Relaxed point defects in ZrMg3Li2O6 (C2/m)

Each is one defect in a periodic cell, named by the atoms that it adds and removes. Nearby atoms may have rearranged, and its site needn't be the most stable one. Unless it was free, the lattice is the bulk crystal's, which may come from another functional.

One O vacancy (Li16Mg24O47Zr8), relaxed in HSE06:
95
Lattice="3.1985 0 -9.7802 -7.2127 0 -9.7801 8.4041 9.1408 -9.7803" pbc="T T T"
Mg 2.789 6.112 -24.445
O 1.089 6.048 -23.281
O 3.691 7.664 -23.284
Mg 1.988 4.573 -22
Li 4.588 6.173 -22.001
Li 1.992 7.539 -21.999
O 0.33 4.57 -20.716
O 2.891 6.048 -20.723
O 5.493 7.669 -20.726
Mg -1.416 1.536 -19.551
Zr 3.789 4.57 -19.557
Mg 1.187 6.111 -19.56
Mg 6.391 6.113 -19.553
Mg 3.79 7.605 -19.551
O -3.131 1.482 -18.393
O -0.51 3.115 -18.383
O 2.046 4.57 -18.399
O 4.696 6.026 -18.383
O -0.515 6.054 -18.392
O 2.074 7.659 -18.394
O 7.286 7.673 -18.403
Mg -2.222 0 -17.111
Li 0.416 1.665 -17.095
Li -2.206 2.955 -17.112
Mg 0.391 4.583 -17.113
Li 2.999 6.186 -17.112
Li 8.211 6.169 -17.106
Li 0.383 7.535 -17.118
Li 5.622 7.476 -17.095
O -3.87 0 -15.827
O -1.314 1.485 -15.826
O 1.29 3.095 -15.836
O -1.268 4.575 -15.824
O 3.938 4.565 -15.824
O 1.29 6.047 -15.831
O 6.496 6.046 -15.836
O 3.892 7.656 -15.827
O 9.098 7.662 -15.837
Mg -3.013 1.54 -14.664
Mg 2.196 1.542 -14.665
Mg -0.408 3.033 -14.665
Zr 2.194 4.571 -14.666
Zr 7.4 4.569 -14.666
Mg 4.797 6.108 -14.665
Mg 2.193 7.601 -14.664
Mg 7.401 7.599 -14.665
O -2.153 0 -13.51
O -4.713 1.476 -13.503
O 0.494 1.479 -13.505
O -2.108 3.095 -13.498
O 3.096 3.093 -13.501
O 0.449 4.572 -13.507
O 5.655 4.569 -13.507
O 3.097 6.045 -13.498
O 5.699 7.662 -13.505
Mg -3.821 0 -12.225
Li -1.195 1.629 -12.245
Li 3.999 1.602 -12.219
Li -3.816 2.968 -12.221
Li 1.397 2.96 -12.221
Mg 3.995 4.568 -12.22
Li 6.602 6.181 -12.221
Li 4.01 7.512 -12.245
O -5.49 0 -10.955
O -0.236 0 -10.955
O -2.911 1.472 -10.945
O 2.293 1.481 -10.949
O -0.312 3.09 -10.944
O 4.898 3.093 -10.943
O 2.337 4.571 -10.936
O 4.894 6.051 -10.944
O 7.499 7.66 -10.949
Zr -1.974 0 -9.828
Zr 3.192 0 -9.782
Mg 0.602 1.546 -9.778
Mg -2.013 3.027 -9.773
Mg 3.194 3.03 -9.779
Zr 5.797 4.571 -9.777
Mg 5.808 7.595 -9.778
O 1.442 0 -8.624
O -1.119 1.468 -8.623
O 1.492 3.087 -8.611
O 4.053 4.571 -8.619
Mg -0.221 0 -7.338
Li 2.391 1.606 -7.338
Li -0.193 2.972 -7.326
Mg 2.398 4.558 -7.333
O 0.694 1.479 -6.056
O 3.298 3.093 -6.051
O -1.855 0 -6.038
Zr -3.606 0 -4.897
Zr 1.596 0 -4.894
Mg 1.598 3.028 -4.885
O -0.145 0 -3.732
Mg -1.794 0 -2.452
